Relaxed structures from a DFT study of an adlayer of CH3 on Si/Ti-terminated Ti5Si3(0001)

They can include metastable forms and reference structures, such as a clean host or a free molecule. Learned potentials proposed many of the starting structures, and made any amorphous part.

A slab (C14H42Si36Ti54, net moment 0.9 μB), relaxed in rev-vdW-DF2 with the first 48 atoms held:
146
Lattice="12.894 0 0 -6.447 11.1665 0 0 0 25" pbc="T T F"
Si 6.447 0.807 6
Si 2.525 1.458 6
Si 10.369 1.458 6
Ti 0 1.858 6
Ti 4.838 2.793 6
Ti 8.056 2.793 6
Si 0 4.529 6
Si 3.922 5.18 6
Si 8.972 5.18 6
Ti 6.447 5.58 6
Ti -1.609 6.515 6
Ti 1.609 6.515 6
Si 6.447 8.251 6
Si -2.525 8.902 6
Si 2.525 8.902 6
Ti 0 9.303 6
Ti -4.838 10.237 6
Ti 4.838 10.237 6
Ti 4.298 0 7.276
Ti 8.596 0 7.276
Ti -2.149 3.722 7.276
Ti 2.149 3.722 7.276
Ti -4.298 7.444 7.276
Ti 4.298 7.444 7.276
Ti 1.609 0.929 8.552
Ti 11.285 0.929 8.552
Ti 6.447 1.864 8.552
Si 3.922 2.264 8.552
Si 8.972 2.264 8.552
Si 0 2.915 8.552
Ti 4.838 4.651 8.552
Ti 8.056 4.651 8.552
Ti 0 5.586 8.552
Si -2.525 5.987 8.552
Si 2.525 5.987 8.552
Si 6.447 6.637 8.552
Ti -1.609 8.373 8.552
Ti 1.609 8.373 8.552
Ti 6.447 9.308 8.552
Si -3.922 9.709 8.552
Si 3.922 9.709 8.552
Si 0 10.36 8.552
Ti 4.298 0 9.829
Ti 8.596 0 9.829
Ti -2.149 3.722 9.829
Ti 2.149 3.722 9.829
Ti -4.298 7.444 9.829
Ti 4.298 7.444 9.829
Si 10.372 1.468 11.046
Ti 4.923 2.863 11.042
Si 0 4.514 11.034
Si 8.977 5.173 10.989
Ti -1.568 6.535 10.985
Ti 4.896 10.277 10.968
Ti 8.052 2.771 11.134
Si 3.896 5.219 11.105
Ti 6.436 5.62 11.093
Ti 1.58 6.53 11.085
Si 6.471 8.276 11.077
Si -2.531 8.882 11.079
Si 2.534 8.912 11.082
Ti -0.003 9.252 11.127
Ti -4.825 10.28 11.069
Si 6.462 0.769 11.204
Si 2.59 1.5 11.22
Ti 0.028 1.845 11.166
Ti -2.194 3.861 12.475
Ti -4.168 7.3 12.48
Ti 4.296 7.675 12.5
Ti -2.143 11.049 12.509
Ti 2.33 11.053 12.522
Ti 2.135 3.777 12.603
Ti 7.931 4.598 13.244
Ti 11.365 0.792 13.314
Ti -0.085 5.745 13.286
Si 3.995 2.193 13.409
Ti 4.959 4.588 13.398
Ti 6.417 9.537 13.357
Ti -1.648 8.251 13.478
Ti 1.513 8.353 13.585
Si 0.035 10.39 13.646
Si 2.644 6.064 13.661
Si 6.463 6.852 13.705
Ti 1.645 0.878 13.779
Ti 6.466 1.854 13.799
Si 9.122 2.209 13.753
Si -0.103 3.063 13.816
Si -3.869 9.57 13.82
Si -2.7 5.812 14.11
Si 3.855 9.627 14.192
H 2.292 3.761 14.744
C 3.359 3.413 14.795
C 6.589 4.006 14.916
C 6.234 11.162 14.911
C -0.09 7.206 14.968
H 3.959 4.269 15.188
H 7.524 4.533 15.255
H -0.136 6.143 15.329
H 11.783 0.5 15.355
H 0.621 0.583 15.39
C 0.777 9.906 15.421
H 6.625 3.051 15.485
H 5.809 4.559 15.494
H 0.803 7.568 15.503
H 1.623 9.198 15.519
H 6.314 10.219 15.498
H 3.39 2.705 15.632
C 2.706 6.286 15.634
C 6.455 7.104 15.65
H -0.886 7.702 15.559
H -2.573 8.092 15.556
C -3.175 9.02 15.576
C 9.18 2.105 15.724
C -0.138 3.158 15.787
H 1.235 10.835 15.763
C 2.396 0.743 15.913
C 5.825 1.313 15.899
H 6.781 8.138 15.858
H 5.34 0.337 16.002
H 3.485 0.743 15.986
H 10.235 2.265 15.992
H -0.923 3.882 16.046
H 3.723 6.02 15.959
H 2.584 7.315 15.991
H 8.886 1.114 16.09
C -2.855 5.658 16.051
H 5.455 6.987 16.088
H 0.002 9.598 16.139
H -2.621 9.811 16.093
H 0.817 3.535 16.184
H 1.985 5.641 16.159
H 7.162 6.445 16.172
H -4.034 8.714 16.195
C 3.922 9.624 16.164
H -0.364 2.221 16.314
H 8.591 2.864 16.255
H 9.876 4.61 16.337
H 2.014 1.649 16.423
H 5.16 2.056 16.371
H 9.189 6.246 16.426
H 6.733 1.288 16.529
H 4.876 9.217 16.526
H -4.418 11.059 16.509
H -1.959 6.006 16.593
H 3.82 10.645 16.562
H 3.141 9.024 16.65

A slab (C14H42Si36Ti54, net moment 0.9 μB), relaxed in rev-vdW-DF2 with the first 48 atoms held:
146
Lattice="12.894 0 0 -6.447 11.1665 0 0 0 25" pbc="T T F"
Si 6.447 0.807 6
Si 2.525 1.458 6
Si 10.369 1.458 6
Ti 0 1.858 6
Ti 4.838 2.793 6
Ti 8.056 2.793 6
Si 0 4.529 6
Si 3.922 5.18 6
Si 8.972 5.18 6
Ti 6.447 5.58 6
Ti -1.609 6.515 6
Ti 1.609 6.515 6
Si 6.447 8.251 6
Si -2.525 8.902 6
Si 2.525 8.902 6
Ti 0 9.303 6
Ti -4.838 10.237 6
Ti 4.838 10.237 6
Ti 4.298 0 7.276
Ti 8.596 0 7.276
Ti -2.149 3.722 7.276
Ti 2.149 3.722 7.276
Ti -4.298 7.444 7.276
Ti 4.298 7.444 7.276
Ti 1.609 0.929 8.552
Ti 11.285 0.929 8.552
Ti 6.447 1.864 8.552
Si 3.922 2.264 8.552
Si 8.972 2.264 8.552
Si 0 2.915 8.552
Ti 4.838 4.651 8.552
Ti 8.056 4.651 8.552
Ti 0 5.586 8.552
Si -2.525 5.987 8.552
Si 2.525 5.987 8.552
Si 6.447 6.637 8.552
Ti -1.609 8.373 8.552
Ti 1.609 8.373 8.552
Ti 6.447 9.308 8.552
Si -3.922 9.709 8.552
Si 3.922 9.709 8.552
Si 0 10.36 8.552
Ti 4.298 0 9.829
Ti 8.596 0 9.829
Ti -2.149 3.722 9.829
Ti 2.149 3.722 9.829
Ti -4.298 7.444 9.829
Ti 4.298 7.444 9.829
Si -0.012 4.528 11.024
Si 8.976 5.183 10.988
Ti -1.568 6.54 10.952
Si -2.533 8.895 11.028
Ti 4.908 10.278 10.976
Si 10.379 1.47 11.072
Ti 0.024 1.847 11.1
Ti 4.894 2.827 11.093
Ti 8.058 2.769 11.116
Ti 6.427 5.593 11.114
Ti 1.573 6.539 11.104
Si 6.464 8.256 11.078
Si 2.541 8.912 11.092
Ti 0.001 9.261 11.109
Ti -4.837 10.266 11.098
Si 6.46 0.777 11.204
Si 2.566 1.48 11.162
Si 3.901 5.209 11.2
Ti 2.05 3.743 12.483
Ti -2.164 3.894 12.488
Ti -4.154 7.341 12.49
Ti 4.285 7.683 12.52
Ti 2.345 11.04 12.521
Ti -2.177 11.074 12.49
Ti 7.94 4.587 13.223
Ti 11.433 0.795 13.346
Ti -0.115 5.725 13.303
Ti -1.548 8.203 13.308
Ti 6.406 9.512 13.353
Ti 1.694 0.973 13.603
Si 2.576 5.991 13.621
Ti 1.542 8.333 13.632
Si 0.03 10.402 13.628
Si 3.869 2.24 13.719
Si 9.153 2.197 13.709
Si 6.476 6.832 13.705
Ti 6.446 1.906 13.772
Ti 4.877 4.625 13.753
Si -0.097 3.072 13.87
Si -3.836 9.541 13.878
Si -2.754 5.85 14.13
Si 3.889 9.692 14.213
C -0.264 7.285 14.945
C 12.866 0 14.951
C 6.801 3.942 14.959
H 7.754 4.485 15.219
H 11.999 0.518 15.427
C 2.884 1.632 15.386
H -0.305 6.238 15.352
C 2.565 6.813 15.409
H -1.189 7.771 15.357
C 0.732 9.964 15.41
H 0.821 0.51 15.458
H 2.773 0.54 15.535
H 6.893 3.001 15.537
H 2.347 7.887 15.538
H 1.556 9.24 15.529
H 6.433 10.171 15.455
H 6.045 4.479 15.563
H 0.501 7.722 15.595
C 9.331 2.046 15.663
H 1.992 2.189 15.709
H 3.607 6.796 15.726
C 6.442 7.049 15.659
H 1.235 10.874 15.736
C -0.131 3.255 15.832
C 4.016 4.35 15.821
C -3.7 9.4 15.841
C 5.873 1.309 15.878
H 10.41 2.018 15.88
H 2.929 4.281 15.938
H 6.859 8.045 15.879
H 5.27 0.402 16.001
H 8.89 1.124 16.059
H 3.672 1.897 16.089
H -1.045 3.793 16.114
C -2.903 5.749 16.069
H 1.947 6.264 16.134
H 5.431 7.018 16.082
H -3.698 8.338 16.117
H -0.049 9.692 16.135
H 8.918 2.902 16.215
H 0.734 3.861 16.151
H 7.068 6.319 16.19
C 3.965 9.72 16.188
H -2.745 9.843 16.17
H 4.343 5.271 16.334
H 6.826 1.145 16.409
H 5.392 2.116 16.448
H -0.108 2.314 16.404
H 4.469 3.543 16.408
H 9.938 4.7 16.394
H 9.072 6.246 16.413
H -4.507 9.889 16.412
H 4.827 9.14 16.547
H -2.065 6.214 16.611
H 4.082 10.75 16.556
H 3.083 9.313 16.703

A slab (C14H42Si36Ti54, net moment 1.3 μB), relaxed in rev-vdW-DF2 with the first 48 atoms held:
146
Lattice="12.894 0 0 -6.447 11.1665 0 0 0 25" pbc="T T F"
Si 6.447 0.807 6
Si 2.525 1.458 6
Si 10.369 1.458 6
Ti 0 1.858 6
Ti 4.838 2.793 6
Ti 8.056 2.793 6
Si 0 4.529 6
Si 3.922 5.18 6
Si 8.972 5.18 6
Ti 6.447 5.58 6
Ti -1.609 6.515 6
Ti 1.609 6.515 6
Si 6.447 8.251 6
Si -2.525 8.902 6
Si 2.525 8.902 6
Ti 0 9.303 6
Ti -4.838 10.237 6
Ti 4.838 10.237 6
Ti 4.298 0 7.276
Ti 8.596 0 7.276
Ti -2.149 3.722 7.276
Ti 2.149 3.722 7.276
Ti -4.298 7.444 7.276
Ti 4.298 7.444 7.276
Ti 1.609 0.929 8.552
Ti 11.285 0.929 8.552
Ti 6.447 1.864 8.552
Si 3.922 2.264 8.552
Si 8.972 2.264 8.552
Si 0 2.915 8.552
Ti 4.838 4.651 8.552
Ti 8.056 4.651 8.552
Ti 0 5.586 8.552
Si -2.525 5.987 8.552
Si 2.525 5.987 8.552
Si 6.447 6.637 8.552
Ti -1.609 8.373 8.552
Ti 1.609 8.373 8.552
Ti 6.447 9.308 8.552
Si -3.922 9.709 8.552
Si 3.922 9.709 8.552
Si 0 10.36 8.552
Ti 4.298 0 9.829
Ti 8.596 0 9.829
Ti -2.149 3.722 9.829
Ti 2.149 3.722 9.829
Ti -4.298 7.444 9.829
Ti 4.298 7.444 9.829
Si 6.455 0.808 11.028
Si 10.37 1.457 10.994
Ti 8.017 2.816 10.956
Si 8.975 5.172 11.028
Ti 1.534 6.559 10.968
Ti -4.934 10.293 11.022
Ti 0.019 1.885 11.123
Ti 4.873 2.821 11.113
Si -0.018 4.541 11.065
Si 3.901 5.192 11.094
Ti 6.44 5.536 11.112
Ti -1.628 6.553 11.145
Si 2.506 8.912 11.066
Ti -0.041 9.299 11.144
Ti 4.825 10.208 11.122
Si 2.543 1.492 11.189
Si 6.426 8.218 11.189
Si -2.618 8.956 11.253
Ti 4.387 0.056 12.516
Ti 8.621 0.174 12.488
Ti 10.609 3.615 12.488
Ti 2.156 3.96 12.52
Ti 4.096 7.318 12.52
Ti 8.591 7.339 12.516
Ti 11.415 0.854 13.237
Ti 6.563 2.003 13.311
Ti 7.994 4.482 13.309
Ti 0.043 5.776 13.338
Ti 1.466 8.241 13.34
Si -3.921 9.708 13.397
Si 3.869 2.288 13.645
Ti 4.902 4.614 13.649
Si 6.399 6.671 13.646
Si -0.022 3.096 13.721
Si 3.754 9.637 13.717
Ti 1.596 0.882 13.757
Ti -1.703 8.428 13.822
Ti 6.48 9.341 13.755
Si -2.616 5.823 13.866
Si 0.096 10.52 13.866
Si 9.209 2.129 14.128
Si 2.569 5.959 14.213
C 6.721 3.567 14.948
C 0.082 7.395 14.895
C 12.584 0.176 14.952
H 11.644 0.72 15.245
H 6.758 2.525 15.367
C 3.904 3.094 15.436
H 7.641 4.057 15.364
C 5.711 6.241 15.436
H 0.046 6.407 15.416
H -0.806 7.91 15.404
H 0.921 7.912 15.421
H 0.473 0.706 15.536
H 6.068 10.399 15.535
H 5.948 4.014 15.582
H 4.078 4.176 15.559
H 4.859 5.552 15.558
C 0.035 3.296 15.674
C 3.608 9.495 15.671
C 2.462 0.658 15.821
H 2.868 3.021 15.768
C -2.709 5.676 15.822
H 5.257 7.176 15.765
C 7.112 8.701 15.818
C 0.181 10.675 15.822
H 3.554 0.674 15.895
H -0.438 4.261 15.912
H 7.644 7.746 15.889
C -2.377 8.821 15.902
H 2.537 9.39 15.907
H -3.37 8.369 15.984
H -2.491 9.907 15.982
H 7.534 0.074 16.074
C 9.376 2.038 16.064
H 4.555 2.567 16.148
H 1.057 3.323 16.068
H 10.152 4.609 16.076
H 4.122 8.615 16.074
H 5.747 0.066 16.173
H -0.53 2.524 16.214
H 6.49 5.941 16.151
C 2.487 6.011 16.188
H 9.259 6.157 16.171
H 3.965 10.386 16.204
H -5.122 9.461 16.252
H -4.316 10.877 16.262
H 9.406 0.991 16.4
H 10.31 2.516 16.392
H -1.876 6.137 16.37
H 0.203 9.723 16.37
H 2.074 1.446 16.493
H 1.56 5.543 16.549
H 2.498 7.05 16.547
H 6.241 8.645 16.496
H 8.555 2.527 16.612
H 3.306 5.5 16.713
H -1.798 8.491 16.783

A slab (C16H48Si36Ti54, net moment 1.1 μB), relaxed in rev-vdW-DF2 with the first 48 atoms held:
154
Lattice="12.894 0 0 -6.447 11.1665 0 0 0 25" pbc="T T F"
Si 6.447 0.807 6
Si 2.525 1.458 6
Si 10.369 1.458 6
Ti 0 1.858 6
Ti 4.838 2.793 6
Ti 8.056 2.793 6
Si 0 4.529 6
Si 3.922 5.18 6
Si 8.972 5.18 6
Ti 6.447 5.58 6
Ti -1.609 6.515 6
Ti 1.609 6.515 6
Si 6.447 8.251 6
Si -2.525 8.902 6
Si 2.525 8.902 6
Ti 0 9.303 6
Ti -4.838 10.237 6
Ti 4.838 10.237 6
Ti 4.298 0 7.276
Ti 8.596 0 7.276
Ti -2.149 3.722 7.276
Ti 2.149 3.722 7.276
Ti -4.298 7.444 7.276
Ti 4.298 7.444 7.276
Ti 1.609 0.929 8.552
Ti 11.285 0.929 8.552
Ti 6.447 1.864 8.552
Si 3.922 2.264 8.552
Si 8.972 2.264 8.552
Si 0 2.915 8.552
Ti 4.838 4.651 8.552
Ti 8.056 4.651 8.552
Ti 0 5.586 8.552
Si -2.525 5.987 8.552
Si 2.525 5.987 8.552
Si 6.447 6.637 8.552
Ti -1.609 8.373 8.552
Ti 1.609 8.373 8.552
Ti 6.447 9.308 8.552
Si -3.922 9.709 8.552
Si 3.922 9.709 8.552
Si 0 10.36 8.552
Ti 4.298 0 9.829
Ti 8.596 0 9.829
Ti -2.149 3.722 9.829
Ti 2.149 3.722 9.829
Ti -4.298 7.444 9.829
Ti 4.298 7.444 9.829
Ti 8.003 2.81 11.014
Si -0.024 4.515 11.005
Si 8.985 5.174 10.953
Ti -1.564 6.563 10.957
Ti 4.9 10.294 11.002
Si 10.331 1.511 11.101
Si 3.893 5.2 11.141
Ti 6.43 5.575 11.065
Ti 1.577 6.528 11.108
Si 6.45 8.255 11.111
Si -2.533 8.924 11.066
Si 2.554 8.914 11.092
Ti 0.006 9.251 11.092
Si 6.47 0.776 11.23
Si 2.56 1.452 11.199
Ti 0 1.831 11.179
Ti 4.876 2.824 11.165
Ti -4.79 10.217 11.219
Ti -4.139 7.265 12.432
Ti 2.043 3.713 12.456
Ti -2.201 3.955 12.509
Ti 4.261 7.573 12.457
Ti 2.321 11.089 12.496
Ti -2.136 11.143 12.648
Ti 7.919 4.568 13.191
Ti -0.126 5.723 13.262
Ti -1.601 8.253 13.344
Ti 6.383 9.563 13.412
Ti 11.156 0.935 13.454
Ti 5.002 4.613 13.537
Si 6.469 6.77 13.518
Si 2.61 5.92 13.632
Ti 1.508 8.233 13.605
Si 0.135 10.34 13.553
Ti 1.56 0.983 13.745
Ti 6.492 1.827 13.732
Si 3.875 2.312 13.678
Si -4.02 9.447 13.756
Si -0.105 3.119 13.879
H 3.479 10.773 13.988
H 8.118 0.792 14.065
Si -2.756 5.932 14.138
Si 3.943 9.294 14.265
C 9.093 1.242 14.484
Si 9.716 2.947 14.579
H -2.027 10.973 14.738
C 6.756 3.853 14.945
C -0.231 7.193 14.924
C -2.499 9.965 14.864
C 12.551 0.17 14.98
H -1.682 9.265 15.143
H 7.628 4.532 15.177
H 7.133 2.862 15.305
C 3.734 3.429 15.315
H -0.275 6.13 15.279
H 6.694 8.698 15.32
H 0.514 0.769 15.387
H 11.68 0.768 15.378
H 4.115 4.464 15.384
C 5.886 6.499 15.389
H -1.131 7.633 15.405
C -5.114 8.912 15.357
C 0.805 9.82 15.36
H 9.118 0.734 15.461
H 2.663 3.561 15.469
H 1.658 9.114 15.464
H 5.167 5.696 15.596
C 2.467 6.352 15.573
H 0.553 7.597 15.571
H 8.223 7.942 15.602
H 5.359 7.402 15.714
H 6.107 10.502 15.69
H 1.263 10.735 15.733
C -0.015 3.372 15.824
H 6.083 4.078 15.781
H -3.036 10.07 15.814
C 2.327 1.006 15.924
H 2.283 7.397 15.856
C 6.16 1.262 15.962
H 3.446 6.159 16.022
H 3.411 1.035 16.075
H 0.996 3.655 16.139
H -0.685 4.206 16.071
H 1.719 5.728 16.08
C -2.925 6.168 16.073
H 6.743 6.305 16.05
H 0.04 9.512 16.088
H 5.615 0.335 16.18
H 4.168 2.912 16.177
C 3.934 9.467 16.224
H -4.968 9.61 16.192
H -2.99 7.241 16.313
H 1.915 1.884 16.439
H -0.329 2.508 16.427
H 1.955 0.143 16.502
H 7.115 1.199 16.519
H 5.607 2.068 16.464
C 9.807 3.046 16.499
H 9.058 5.696 16.471
H 3.677 10.495 16.523
H -2.073 5.771 16.645
H 3.227 8.799 16.735
H 4.922 9.248 16.656
H 10.197 2.081 16.863
H 8.776 3.134 16.884
H 10.403 3.838 16.951

A slab (C16H48Si36Ti54, net moment 1 μB), relaxed in rev-vdW-DF2 with the first 48 atoms held:
154
Lattice="12.894 0 0 -6.447 11.1665 0 0 0 25" pbc="T T F"
Si 6.447 0.807 6
Si 2.525 1.458 6
Si 10.369 1.458 6
Ti 0 1.858 6
Ti 4.838 2.793 6
Ti 8.056 2.793 6
Si 0 4.529 6
Si 3.922 5.18 6
Si 8.972 5.18 6
Ti 6.447 5.58 6
Ti -1.609 6.515 6
Ti 1.609 6.515 6
Si 6.447 8.251 6
Si -2.525 8.902 6
Si 2.525 8.902 6
Ti 0 9.303 6
Ti -4.838 10.237 6
Ti 4.838 10.237 6
Ti 4.298 0 7.276
Ti 8.596 0 7.276
Ti -2.149 3.722 7.276
Ti 2.149 3.722 7.276
Ti -4.298 7.444 7.276
Ti 4.298 7.444 7.276
Ti 1.609 0.929 8.552
Ti 11.285 0.929 8.552
Ti 6.447 1.864 8.552
Si 3.922 2.264 8.552
Si 8.972 2.264 8.552
Si 0 2.915 8.552
Ti 4.838 4.651 8.552
Ti 8.056 4.651 8.552
Ti 0 5.586 8.552
Si -2.525 5.987 8.552
Si 2.525 5.987 8.552
Si 6.447 6.637 8.552
Ti -1.609 8.373 8.552
Ti 1.609 8.373 8.552
Ti 6.447 9.308 8.552
Si -3.922 9.709 8.552
Si 3.922 9.709 8.552
Si 0 10.36 8.552
Ti 4.298 0 9.829
Ti 8.596 0 9.829
Ti -2.149 3.722 9.829
Ti 2.149 3.722 9.829
Ti -4.298 7.444 9.829
Ti 4.298 7.444 9.829
Ti 8.003 2.81 11.015
Si -0.023 4.515 11.005
Si 8.985 5.175 10.953
Ti -1.563 6.563 10.956
Ti 4.9 10.294 11.001
Si 10.331 1.511 11.102
Si 3.894 5.201 11.141
Ti 6.431 5.575 11.064
Ti 1.577 6.528 11.107
Si 6.451 8.255 11.113
Si -2.532 8.924 11.066
Si 2.554 8.914 11.094
Ti 0.006 9.251 11.091
Si 6.471 0.776 11.231
Si 2.56 1.451 11.198
Ti 0 1.831 11.179
Ti 4.876 2.824 11.166
Ti -4.79 10.217 11.219
Ti -4.137 7.265 12.432
Ti 2.044 3.712 12.454
Ti -2.2 3.957 12.509
Ti 4.262 7.573 12.458
Ti 2.321 11.089 12.496
Ti -2.135 11.143 12.648
Ti 7.921 4.569 13.19
Ti -0.125 5.725 13.262
Ti -1.597 8.252 13.342
Ti 6.385 9.565 13.413
Ti 11.157 0.936 13.454
Ti 5.004 4.613 13.537
Si 6.471 6.772 13.518
Si 2.611 5.918 13.628
Ti 1.514 8.23 13.61
Si 0.137 10.337 13.555
Ti 1.561 0.984 13.745
Ti 6.492 1.827 13.732
Si 3.877 2.313 13.68
Si -4.018 9.448 13.756
Si -0.104 3.12 13.879
H 3.479 10.773 13.988
H 8.12 0.793 14.065
Si -2.755 5.933 14.139
Si 3.947 9.296 14.266
C 9.096 1.241 14.486
Si 9.718 2.947 14.578
H -2.022 10.971 14.741
C 6.757 3.854 14.942
C -0.228 7.194 14.926
C -2.498 9.965 14.866
C 12.551 0.171 14.981
H -1.685 9.262 15.146
H 7.632 4.529 15.175
H 7.127 2.861 15.305
C 3.737 3.432 15.317
H -0.273 6.13 15.28
H 6.695 8.702 15.321
H 0.513 0.774 15.387
H 11.678 0.769 15.377
H 4.121 4.466 15.386
C 5.89 6.502 15.389
H -1.129 7.633 15.405
C -5.113 8.915 15.357
C 0.805 9.823 15.363
H 9.118 0.732 15.463
H 2.666 3.566 15.47
H 1.658 9.117 15.467
H 5.171 5.699 15.596
C 2.47 6.359 15.565
H 0.555 7.599 15.573
H 8.224 7.945 15.603
H 5.366 7.405 15.714
H 6.108 10.505 15.693
H 1.265 10.738 15.735
C -0.012 3.375 15.824
H 6.085 4.083 15.778
H 2.287 7.406 15.841
H -3.037 10.072 15.816
C 2.327 1.009 15.924
C 6.163 1.265 15.965
H 3.45 6.171 16.013
H 6.749 6.306 16.049
H 3.411 1.038 16.077
H 0.999 3.662 16.137
H -0.684 4.208 16.07
H 1.723 5.739 16.078
C -2.924 6.17 16.074
H 0.04 9.516 16.09
H 5.618 0.337 16.181
H 4.171 2.914 16.178
C 3.937 9.466 16.226
H -4.966 9.614 16.192
H -2.99 7.243 16.314
H 1.915 1.887 16.44
H -0.323 2.512 16.428
H 1.954 0.146 16.502
H 7.118 1.2 16.519
H 5.611 2.07 16.468
C 9.808 3.046 16.498
H 9.059 5.698 16.473
H 3.676 10.493 16.527
H -2.072 5.773 16.645
H 3.232 8.794 16.737
H 4.925 9.25 16.659
H 10.2 2.083 16.863
H 8.778 3.135 16.883
H 10.405 3.839 16.948

A slab (C16H48Si36Ti54, net moment 1 μB), relaxed in rev-vdW-DF2 with the first 48 atoms held:
154
Lattice="12.894 0 0 -6.447 11.1665 0 0 0 25" pbc="T T F"
Si 6.447 0.807 6
Si 2.525 1.458 6
Si 10.369 1.458 6
Ti 0 1.858 6
Ti 4.838 2.793 6
Ti 8.056 2.793 6
Si 0 4.529 6
Si 3.922 5.18 6
Si 8.972 5.18 6
Ti 6.447 5.58 6
Ti -1.609 6.515 6
Ti 1.609 6.515 6
Si 6.447 8.251 6
Si -2.525 8.902 6
Si 2.525 8.902 6
Ti 0 9.303 6
Ti -4.838 10.237 6
Ti 4.838 10.237 6
Ti 4.298 0 7.276
Ti 8.596 0 7.276
Ti -2.149 3.722 7.276
Ti 2.149 3.722 7.276
Ti -4.298 7.444 7.276
Ti 4.298 7.444 7.276
Ti 1.609 0.929 8.552
Ti 11.285 0.929 8.552
Ti 6.447 1.864 8.552
Si 3.922 2.264 8.552
Si 8.972 2.264 8.552
Si 0 2.915 8.552
Ti 4.838 4.651 8.552
Ti 8.056 4.651 8.552
Ti 0 5.586 8.552
Si -2.525 5.987 8.552
Si 2.525 5.987 8.552
Si 6.447 6.637 8.552
Ti -1.609 8.373 8.552
Ti 1.609 8.373 8.552
Ti 6.447 9.308 8.552
Si -3.922 9.709 8.552
Si 3.922 9.709 8.552
Si 0 10.36 8.552
Ti 4.298 0 9.829
Ti 8.596 0 9.829
Ti -2.149 3.722 9.829
Ti 2.149 3.722 9.829
Ti -4.298 7.444 9.829
Ti 4.298 7.444 9.829
Ti 8.003 2.811 11.015
Si -0.024 4.516 11.005
Si 8.985 5.175 10.953
Ti -1.565 6.564 10.956
Ti 4.9 10.295 11
Si 10.331 1.511 11.101
Si 3.893 5.202 11.142
Ti 6.43 5.577 11.065
Ti 1.575 6.529 11.107
Si 6.45 8.256 11.113
Si -2.532 8.925 11.066
Si 2.553 8.914 11.093
Ti 0.006 9.252 11.092
Si 6.47 0.777 11.231
Si 2.56 1.452 11.198
Ti 0 1.831 11.18
Ti 4.876 2.825 11.166
Ti -4.79 10.218 11.22
Ti -4.139 7.266 12.432
Ti 2.044 3.714 12.454
Ti -2.201 3.956 12.509
Ti 4.262 7.576 12.458
Ti 2.32 11.089 12.496
Ti -2.137 11.145 12.648
Ti 7.918 4.572 13.19
Ti -0.126 5.727 13.262
Ti -1.601 8.255 13.344
Ti 6.382 9.567 13.412
Ti 11.154 0.94 13.453
Ti 5.001 4.616 13.539
Si 6.469 6.773 13.518
Si 2.609 5.921 13.627
Ti 1.511 8.232 13.61
Si 0.135 10.339 13.555
Ti 1.561 0.986 13.745
Ti 6.494 1.832 13.732
Si 3.877 2.315 13.681
Si -4.021 9.45 13.756
Si -0.104 3.123 13.879
H 3.481 10.776 13.986
H 8.118 0.793 14.064
Si -2.757 5.934 14.138
Si 3.944 9.296 14.267
C 9.093 1.242 14.486
Si 9.713 2.949 14.578
H -2.026 10.975 14.74
C 6.755 3.858 14.943
C -0.232 7.195 14.926
C -2.501 9.968 14.866
C 12.549 0.176 14.979
H -1.686 9.266 15.146
H 7.63 4.533 15.176
H 7.123 2.865 15.307
C 3.733 3.436 15.318
H -0.276 6.132 15.281
H 6.691 8.706 15.32
H 0.513 0.775 15.386
H 11.679 0.777 15.376
H 4.116 4.47 15.389
C 5.886 6.506 15.389
H -1.134 7.634 15.403
C -5.116 8.918 15.357
C 0.802 9.825 15.363
H 9.117 0.733 15.463
H 2.662 3.568 15.469
H 1.654 9.118 15.469
H 5.167 5.704 15.597
C 2.468 6.363 15.565
H 0.55 7.601 15.575
H 8.219 7.948 15.604
H 5.361 7.409 15.712
H 6.105 10.51 15.691
H 1.261 10.74 15.734
C -0.015 3.379 15.824
H 6.083 4.089 15.778
H 2.284 7.41 15.841
H -3.039 10.075 15.815
C 2.326 1.011 15.925
C 6.161 1.269 15.964
H 3.448 6.175 16.013
H 3.409 1.039 16.078
H 0.995 3.669 16.137
H -0.69 4.209 16.069
H 1.721 5.742 16.077
C -2.927 6.174 16.073
H 6.744 6.311 16.051
H 0.036 9.519 16.09
H 5.616 0.342 16.179
H 4.165 2.918 16.18
C 3.934 9.47 16.227
H -4.97 9.618 16.19
H -2.993 7.247 16.31
H 1.914 1.89 16.44
H -0.322 2.514 16.428
H 1.952 0.148 16.503
H 7.116 1.204 16.519
H 5.609 2.075 16.467
C 9.803 3.05 16.497
H 9.056 5.703 16.471
H 3.677 10.498 16.525
H -2.075 5.778 16.646
H 3.228 8.802 16.738
H 4.923 9.252 16.66
H 10.194 2.086 16.864
H 8.773 3.14 16.883
H 10.4 3.843 16.948
